Relaxed surfaces of AgIrTe4 (P21/c)

Miller indices refer to the conventional cell with roughly a = 6.9 Å, b = 6.7 Å, c = 6.7 Å, beta = 91.7°. A slab's termination, or an adsorbate's site, needn't be the most stable one. Unless it was free, the lattice is the bulk crystal's, which may come from another functional.

A (100) slab with OH added as an adsorbate (4 Ag, 1 H, 4 Ir, 1 O and 16 Te atoms), relaxed in RPBE with the first 13 atoms held:
26
Lattice="6.7659 0 0 0 6.7811 0 0 0 28.3723" pbc="T T F"
Ag 4.992 1.231 6.572
Te 6.228 3.59 6.821
Te 4.013 5.54 6.878
Te 2.634 2.303 8.686
Te 1.125 5.786 8.746
Ir 0.145 3.32 9.438
Ir 3.608 6.531 9.47
Te 6.044 0.8 10.129
Te 4.468 4.121 10.233
Te 2.865 0.511 11.955
Te 0.915 3.876 11.974
Ag 0.193 6.5 12.869
Ag 3.576 3.09 13.003
Te 6.21 2.283 13.896
Te 4.34 5.747 13.885
Te 1.109 5.411 15.511
Te 2.607 1.987 15.737
Ir 0.155 3.008 16.379
Ir 3.545 6.286 16.391
Te 4.464 3.835 17.046
Te 5.944 0.544 17.319
Te 0.608 4.08 18.921
Te 2.807 6.022 18.995
H 4.656 1.968 19.093
O 5.149 1.131 19.211
Ag 1.551 1.591 19.302

A (100) slab with OH added as an adsorbate (4 Ag, 1 H, 4 Ir, 1 O and 16 Te atoms), relaxed in RPBE with the first 13 atoms held:
26
Lattice="6.7659 0 0 0 6.7811 0 0 0 28.3723" pbc="T T F"
Ag 4.992 1.231 6.572
Te 6.228 3.59 6.821
Te 4.013 5.54 6.878
Te 2.634 2.303 8.686
Te 1.125 5.786 8.746
Ir 0.145 3.32 9.438
Ir 3.608 6.531 9.47
Te 6.044 0.8 10.129
Te 4.468 4.121 10.233
Te 2.865 0.511 11.955
Te 0.915 3.876 11.974
Ag 0.193 6.5 12.869
Ag 3.576 3.09 13.003
Te 6.222 2.301 13.905
Te 4.334 5.748 13.879
Te 1.024 5.464 15.585
Te 2.651 2.031 15.734
Ir 0.195 2.998 16.408
Ir 3.501 6.311 16.381
Te 4.506 3.89 17.086
Te 6.012 0.495 17.308
Te 2.471 6.179 18.862
Te 0.871 3.721 18.957
O 5.143 1.474 19.413
Ag 3.137 2.357 19.355
H 5.189 0.707 20.011

A (100) slab with OH added as an adsorbate (4 Ag, 1 H, 4 Ir, 1 O and 16 Te atoms), relaxed in RPBE with the first 13 atoms held:
26
Lattice="6.7659 0 0 0 6.7811 0 0 0 28.3723" pbc="T T F"
Ag 4.992 1.231 6.572
Te 6.228 3.59 6.821
Te 4.013 5.54 6.878
Te 2.634 2.303 8.686
Te 1.125 5.786 8.746
Ir 0.145 3.32 9.438
Ir 3.608 6.531 9.47
Te 6.044 0.8 10.129
Te 4.468 4.121 10.233
Te 2.865 0.511 11.955
Te 0.915 3.876 11.974
Ag 0.193 6.5 12.869
Ag 3.576 3.09 13.003
Te 6.233 2.304 13.899
Te 4.338 5.733 13.853
Te 2.636 2.048 15.711
Te 1.143 5.468 15.703
Ir 3.642 6.38 16.343
Ir 0.163 2.973 16.428
Te 4.482 3.91 17.086
Te 6.063 0.505 17.246
Te 0.515 3.869 18.971
Te 3.475 6.745 19.051
Ag 2.906 2.583 19.165
O 6.526 2.447 20.206
H 5.55 2.491 20.158

A (100) slab (4 Ag, 4 Ir and 16 Te atoms), relaxed in RPBE with the first 13 atoms held:
24
Lattice="6.7659 0 0 0 6.7811 0 0 0 28.3723" pbc="T T F"
Ag 4.992 1.231 6.572
Te 6.228 3.59 6.821
Te 4.013 5.54 6.878
Te 2.634 2.303 8.686
Te 1.125 5.786 8.746
Ir 0.145 3.32 9.438
Ir 3.608 6.531 9.47
Te 6.044 0.8 10.129
Te 4.468 4.121 10.233
Te 2.865 0.511 11.955
Te 0.915 3.876 11.974
Ag 0.193 6.5 12.869
Ag 3.576 3.09 13.003
Te 6.248 2.295 13.918
Te 4.294 5.713 13.903
Te 1.076 5.463 15.646
Te 2.656 2.002 15.746
Ir 0.223 3.053 16.409
Ir 3.52 6.262 16.44
Te 4.5 3.796 17.127
Te 6.009 0.499 17.193
Te 0.627 4.036 18.995
Te 2.847 5.99 19.058
Ag 1.628 1.575 19.317

A (100) slab with O2H added as an adsorbate (4 Ag, 1 H, 4 Ir, 2 O and 16 Te atoms), relaxed in RPBE with the first 13 atoms held:
27
Lattice="6.7659 0 0 0 6.7811 0 0 0 28.3723" pbc="T T F"
Ag 4.992 1.231 6.572
Te 6.228 3.59 6.821
Te 4.013 5.54 6.878
Te 2.634 2.303 8.686
Te 1.125 5.786 8.746
Ir 0.145 3.32 9.438
Ir 3.608 6.531 9.47
Te 6.044 0.8 10.129
Te 4.468 4.121 10.233
Te 2.865 0.511 11.955
Te 0.915 3.876 11.974
Ag 0.193 6.5 12.869
Ag 3.576 3.09 13.003
Te 6.218 2.309 13.891
Te 4.333 5.736 13.871
Te 1.092 5.486 15.584
Te 2.652 2.043 15.74
Ir 0.172 3.049 16.352
Ir 3.566 6.295 16.377
Te 4.49 3.852 17.12
Te 6.027 0.513 17.214
Te 0.619 4.118 18.912
Te 2.899 6.149 19.005
O 4.582 1.127 19.121
Ag 1.422 1.588 19.27
O 5.3 1.167 20.393
H 5.169 2.106 20.635

A (100) slab with O2H added as an adsorbate (4 Ag, 1 H, 4 Ir, 2 O and 16 Te atoms), relaxed in RPBE with the first 13 atoms held:
27
Lattice="6.7659 0 0 0 6.7811 0 0 0 28.3723" pbc="T T F"
Ag 4.992 1.231 6.572
Te 6.228 3.59 6.821
Te 4.013 5.54 6.878
Te 2.634 2.303 8.686
Te 1.125 5.786 8.746
Ir 0.145 3.32 9.438
Ir 3.608 6.531 9.47
Te 6.044 0.8 10.129
Te 4.468 4.121 10.233
Te 2.865 0.511 11.955
Te 0.915 3.876 11.974
Ag 0.193 6.5 12.869
Ag 3.576 3.09 13.003
Te 6.215 2.301 13.899
Te 4.336 5.734 13.874
Te 1.095 5.455 15.555
Te 2.634 2.02 15.738
Ir 0.159 3.036 16.369
Ir 3.556 6.282 16.375
Te 4.474 3.835 17.108
Te 5.999 0.51 17.236
Te 0.614 4.117 18.927
Te 2.837 6.082 18.988
O 4.714 1.102 19.127
Ag 1.538 1.626 19.285
O 5.49 1.13 20.358
H 5.581 0.176 20.563

A (100) slab with O2H added as an adsorbate (4 Ag, 1 H, 4 Ir, 2 O and 16 Te atoms), relaxed in RPBE with the first 13 atoms held:
27
Lattice="6.7659 0 0 0 6.7811 0 0 0 28.3723" pbc="T T F"
Ag 4.992 1.231 6.572
Te 6.228 3.59 6.821
Te 4.013 5.54 6.878
Te 2.634 2.303 8.686
Te 1.125 5.786 8.746
Ir 0.145 3.32 9.438
Ir 3.608 6.531 9.47
Te 6.044 0.8 10.129
Te 4.468 4.121 10.233
Te 2.865 0.511 11.955
Te 0.915 3.876 11.974
Ag 0.193 6.5 12.869
Ag 3.576 3.09 13.003
Te 6.222 2.301 13.902
Te 4.332 5.743 13.882
Te 1.036 5.46 15.59
Te 2.65 2.023 15.731
Ir 0.197 2.999 16.402
Ir 3.506 6.307 16.396
Te 4.498 3.865 17.095
Te 6.023 0.491 17.285
Te 2.512 6.153 18.88
Te 0.832 3.752 18.952
Ag 3.072 2.354 19.405
O 5.138 1.561 19.472
O 5.386 0.657 20.606
H 6.238 1.014 20.925
